Relaxed structures from a DFT study of ZnMe2 adsorbed on α-cristobalite SiO2(101) with 4.9 single silanols per nm²

They can include metastable forms and reference structures, such as a clean host or a free molecule. Learned potentials proposed many of the starting structures, and made any amorphous part.

A slab (C2H22O64Si32Zn), relaxed in r2SCAN+rVV10 with the first 40 atoms held:
121
Lattice="12.8567 0 0 -2.0524 12.6918 0 0 0 29" pbc="T T F"
H 7.08 2.814 5
H 3.353 5.987 5
H -0.375 9.16 5
H 8.755 12.333 5
H 1.73 0.184 5.474
H 10.859 3.357 5.474
H 7.132 6.53 5.474
H 3.405 9.703 5.474
O 5.86 1.102 6.332
O 2.133 4.275 6.332
O 11.262 7.448 6.332
O 7.535 10.621 6.332
Si 6.589 2.542 6.355
Si 2.862 5.715 6.355
Si -0.866 8.888 6.355
Si 8.264 12.061 6.355
Si 2.254 0.294 6.843
O 9.267 0.518 6.773
Si 11.383 3.467 6.843
O 5.539 3.691 6.773
Si 7.656 6.64 6.843
O 1.812 6.864 6.773
Si 3.929 9.813 6.843
O 10.941 10.037 6.773
O 0 2.816 6.898
O 9.129 5.989 6.898
O 5.402 9.162 6.898
O 1.675 12.335 6.898
Si 5.232 0.017 7.345
O 2.383 1.84 7.29
Si 1.505 3.19 7.345
O 11.512 5.013 7.29
Si 10.634 6.363 7.345
O 7.785 8.186 7.29
Si 6.907 9.536 7.345
O 4.058 11.358 7.29
O 7.806 2.577 7.414
O 4.078 5.75 7.414
O 0.351 8.923 7.414
O 9.48 12.096 7.414
Si 10.774 11.236 7.849
Si 9.108 1.719 7.853
O 10.408 2.676 7.864
Si 5.379 4.894 7.854
O 6.681 5.848 7.863
Si 1.65 8.066 7.853
O 2.953 9.02 7.864
O -0.774 12.187 7.866
O 5.234 0.628 8.842
O 1.53 3.826 8.826
O 10.666 7.008 8.821
O 6.945 10.183 8.819
O 10.529 10.654 9.334
O 8.93 1.15 9.355
O 5.199 4.338 9.362
O 1.456 7.5 9.355
O 0.115 2.127 10.243
O 9.228 5.318 10.219
O 5.48 8.507 10.204
Si 4.594 0.403 10.308
Si 0.871 3.559 10.27
Si 9.999 6.742 10.259
Si 6.274 9.918 10.253
O 1.718 11.699 10.31
O -0.164 4.753 10.608
O 8.965 7.933 10.6
O 5.254 11.121 10.593
O 3.616 1.636 10.664
Si 9.419 1.354 10.887
Si 5.683 4.553 10.895
Si 1.93 7.689 10.893
Si 11.045 10.823 10.857
O -0.346 10.168 10.998
O 10.89 0.741 11.128
O 7.153 3.936 11.135
O 3.413 7.095 11.116
O 9.526 2.916 11.278
O 5.799 6.118 11.282
O 2.029 9.247 11.314
O -1.66 12.38 11.256
O 5.78 0.39 11.41
Si 12.445 1.084 11.376
O 2.029 3.597 11.395
Si 8.703 4.3 11.373
O 11.159 6.761 11.386
Si 4.953 7.49 11.358
O 7.426 9.925 11.387
Si 1.162 10.611 11.372
Si -0.385 5.887 11.746
Si 8.739 9.053 11.75
Si 5.066 12.242 11.745
O 8.367 0.567 11.83
Si 3.367 2.778 11.79
O 4.634 3.781 11.85
O 0.895 6.873 11.832
O 10.014 10.044 11.833
O -0.178 1.753 12.842
O 8.931 5.009 12.825
O 5.149 8.23 12.802
O 1.28 11.31 12.831
H 0.717 1.685 13.2
O 3.015 2.137 13.236
H 9.832 4.955 13.174
O -0.746 5.183 13.17
H 6.04 8.184 13.177
O 8.387 8.327 13.164
H 4.898 10.518 13.166
O 4.88 11.485 13.185
H 8.715 7.43 13.295
H -0.33 4.338 13.369
H 1.437 10.756 13.605
H 3.714 1.68 13.721
H 5.858 1.747 13.762
H 2.979 9.584 14.532
C 5.73 1.337 14.768
Zn 3.29 12.131 14.825
H 6.701 1.455 15.263
H 5.036 1.978 15.318
C 2.791 10.321 15.322
H 1.748 10.214 15.642
H 3.392 10.004 16.18

A slab (C2H22O64Si32Zn), relaxed in r2SCAN+rVV10 with the first 40 atoms held:
121
Lattice="12.8567 0 0 -2.0524 12.6918 0 0 0 29" pbc="T T F"
H 7.08 2.814 5
H 3.353 5.987 5
H -0.375 9.16 5
H 8.755 12.333 5
H 1.73 0.184 5.474
H 10.859 3.357 5.474
H 7.132 6.53 5.474
H 3.405 9.703 5.474
O 5.86 1.102 6.332
O 2.133 4.275 6.332
O 11.262 7.448 6.332
O 7.535 10.621 6.332
Si 6.589 2.542 6.355
Si 2.862 5.715 6.355
Si -0.866 8.888 6.355
Si 8.264 12.061 6.355
Si 2.254 0.294 6.843
O 9.267 0.518 6.773
Si 11.383 3.467 6.843
O 5.539 3.691 6.773
Si 7.656 6.64 6.843
O 1.812 6.864 6.773
Si 3.929 9.813 6.843
O 10.941 10.037 6.773
O 0 2.816 6.898
O 9.129 5.989 6.898
O 5.402 9.162 6.898
O 1.675 12.335 6.898
Si 5.232 0.017 7.345
O 2.383 1.84 7.29
Si 1.505 3.19 7.345
O 11.512 5.013 7.29
Si 10.634 6.363 7.345
O 7.785 8.186 7.29
Si 6.907 9.536 7.345
O 4.058 11.358 7.29
O 7.806 2.577 7.414
O 4.078 5.75 7.414
O 0.351 8.923 7.414
O 9.48 12.096 7.414
Si 10.774 11.236 7.849
Si 9.108 1.719 7.853
O 10.408 2.676 7.864
Si 5.379 4.894 7.854
O 6.681 5.848 7.863
Si 1.65 8.066 7.853
O 2.953 9.02 7.864
O -0.775 12.187 7.866
O 5.234 0.628 8.842
O 1.53 3.825 8.826
O 10.666 7.008 8.821
O 6.945 10.182 8.819
O 10.528 10.654 9.334
O 8.931 1.15 9.355
O 5.198 4.338 9.361
O 1.456 7.5 9.355
O 0.114 2.127 10.243
O 9.227 5.319 10.219
O 5.479 8.507 10.207
Si 4.593 0.402 10.307
Si 0.871 3.559 10.27
Si 9.999 6.742 10.259
Si 6.275 9.918 10.255
O 1.718 11.699 10.307
O -0.164 4.753 10.608
O 8.966 7.933 10.6
O 5.256 11.122 10.595
O 3.616 1.635 10.663
Si 9.419 1.356 10.887
Si 5.683 4.551 10.894
Si 1.93 7.689 10.893
Si 11.045 10.823 10.856
O -0.346 10.168 10.996
O 10.889 0.742 11.129
O 7.152 3.935 11.134
O 3.412 7.095 11.117
O 9.527 2.918 11.278
O 5.799 6.117 11.281
O 2.029 9.247 11.314
O -1.661 12.38 11.256
O 5.779 0.388 11.41
Si 12.445 1.084 11.377
O 2.029 3.597 11.395
Si 8.702 4.3 11.373
O 11.159 6.76 11.386
Si 4.953 7.488 11.359
O 7.427 9.924 11.387
Si 1.162 10.611 11.371
Si -0.385 5.886 11.746
Si 5.066 12.244 11.745
O 8.366 0.57 11.83
Si 3.367 2.777 11.789
O 4.634 3.78 11.85
O 0.894 6.873 11.832
Si 8.74 9.052 11.75
O 10.015 10.044 11.833
O -0.177 1.754 12.843
O 8.929 5.01 12.824
O 5.149 8.225 12.805
O 1.279 11.313 12.829
H 0.718 1.683 13.201
O 3.016 2.136 13.236
H 9.829 4.954 13.175
O -0.746 5.181 13.169
H 6.04 8.177 13.18
O 8.389 8.326 13.164
H 4.895 10.522 13.17
O 4.881 11.49 13.187
H 8.716 7.428 13.293
H -0.331 4.334 13.366
H 1.442 10.761 13.603
H 3.716 1.68 13.721
H 5.861 1.759 13.739
H 2.972 9.6 14.559
C 5.74 1.355 14.749
Zn 3.293 12.152 14.819
H 6.715 1.471 15.235
H 5.054 2.003 15.3
C 2.78 10.351 15.335
H 1.733 10.258 15.644
H 3.369 10.044 16.204

A slab (C2H22O64Si32Zn), relaxed in r2SCAN+rVV10 with the first 40 atoms held:
121
Lattice="12.8567 0 0 -2.0524 12.6918 0 0 0 29" pbc="T T F"
H 7.08 2.814 5
H 3.353 5.987 5
H -0.375 9.16 5
H 8.755 12.333 5
H 1.73 0.184 5.474
H 10.859 3.357 5.474
H 7.132 6.53 5.474
H 3.405 9.703 5.474
O 5.86 1.102 6.332
O 2.133 4.275 6.332
O 11.262 7.448 6.332
O 7.535 10.621 6.332
Si 6.589 2.542 6.355
Si 2.862 5.715 6.355
Si -0.866 8.888 6.355
Si 8.264 12.061 6.355
Si 2.254 0.294 6.843
O 9.267 0.518 6.773
Si 11.383 3.467 6.843
O 5.539 3.691 6.773
Si 7.656 6.64 6.843
O 1.812 6.864 6.773
Si 3.929 9.813 6.843
O 10.941 10.037 6.773
O 0 2.816 6.898
O 9.129 5.989 6.898
O 5.402 9.162 6.898
O 1.675 12.335 6.898
Si 5.232 0.017 7.345
O 2.383 1.84 7.29
Si 1.505 3.19 7.345
O 11.512 5.013 7.29
Si 10.634 6.363 7.345
O 7.785 8.186 7.29
Si 6.907 9.536 7.345
O 4.058 11.358 7.29
O 7.806 2.577 7.414
O 4.078 5.75 7.414
O 0.351 8.923 7.414
O 9.48 12.096 7.414
Si 9.107 1.722 7.845
O 10.409 2.676 7.863
Si 5.378 4.891 7.852
O 6.679 5.849 7.863
Si 1.65 8.064 7.851
O 2.952 9.02 7.864
Si 10.78 11.237 7.853
O -0.776 12.194 7.864
O 5.251 0.654 8.827
O 1.521 3.825 8.828
O 10.666 7.017 8.817
O 6.901 10.172 8.831
O 8.922 1.149 9.341
O 5.197 4.298 9.343
O 1.452 7.476 9.342
O 10.594 10.66 9.353
O 9.176 5.388 10.224
O 1.715 11.702 10.236
Si 4.569 0.418 10.267
O 0.065 2.195 10.285
Si 0.862 3.605 10.279
Si 9.985 6.79 10.255
O 5.452 8.558 10.309
Si 6.25 9.966 10.292
O 3.564 1.639 10.597
O -0.15 4.82 10.606
O 8.987 8.013 10.584
O 5.27 11.201 10.64
Si 9.402 1.401 10.865
Si 5.675 4.529 10.875
Si 1.941 7.693 10.872
Si 11.074 10.877 10.886
O 10.855 0.751 11.127
O 7.149 3.922 11.133
O 3.402 7.062 11.11
O -0.317 10.26 11.141
O 9.555 2.971 11.207
O 5.794 6.101 11.211
O 2.071 9.264 11.218
O -1.669 12.446 11.248
O 5.71 0.419 11.411
Si 12.4 1.124 11.386
O 2.025 3.627 11.402
Si 8.691 4.327 11.357
O 11.138 6.795 11.389
Si 4.939 7.46 11.395
O 7.435 9.978 11.395
Si 1.236 10.635 11.365
Si -0.391 5.945 11.748
O 8.322 0.682 11.822
Si 3.348 2.759 11.751
O 4.624 3.751 11.829
O 0.879 6.94 11.836
Si 8.75 9.112 11.751
Si 5.029 12.337 11.777
O 10.018 10.119 11.855
O 8.925 5 12.824
O 1.478 11.289 12.834
O -0.271 1.74 12.885
O 5.096 8.04 12.898
O 3 2.051 13.173
H 9.831 4.956 13.16
O -0.753 5.241 13.171
H 5.991 8.175 13.228
O 8.431 8.373 13.165
H 2.347 11.16 13.232
O 4.77 11.695 13.243
H 0.613 1.645 13.267
H 8.745 7.469 13.277
H 7.696 11.73 13.28
H 3.44 1.225 13.396
H -0.272 4.446 13.418
H 5.553 11.472 13.763
H -0.587 12.069 14.066
C 7.909 11.692 14.35
Zn 9.799 11.938 14.61
H 7.598 10.72 14.742
H 7.343 12.483 14.848
C -1.189 12.166 14.972
H 1.055 0.46 15.407
H -0.822 11.421 15.681
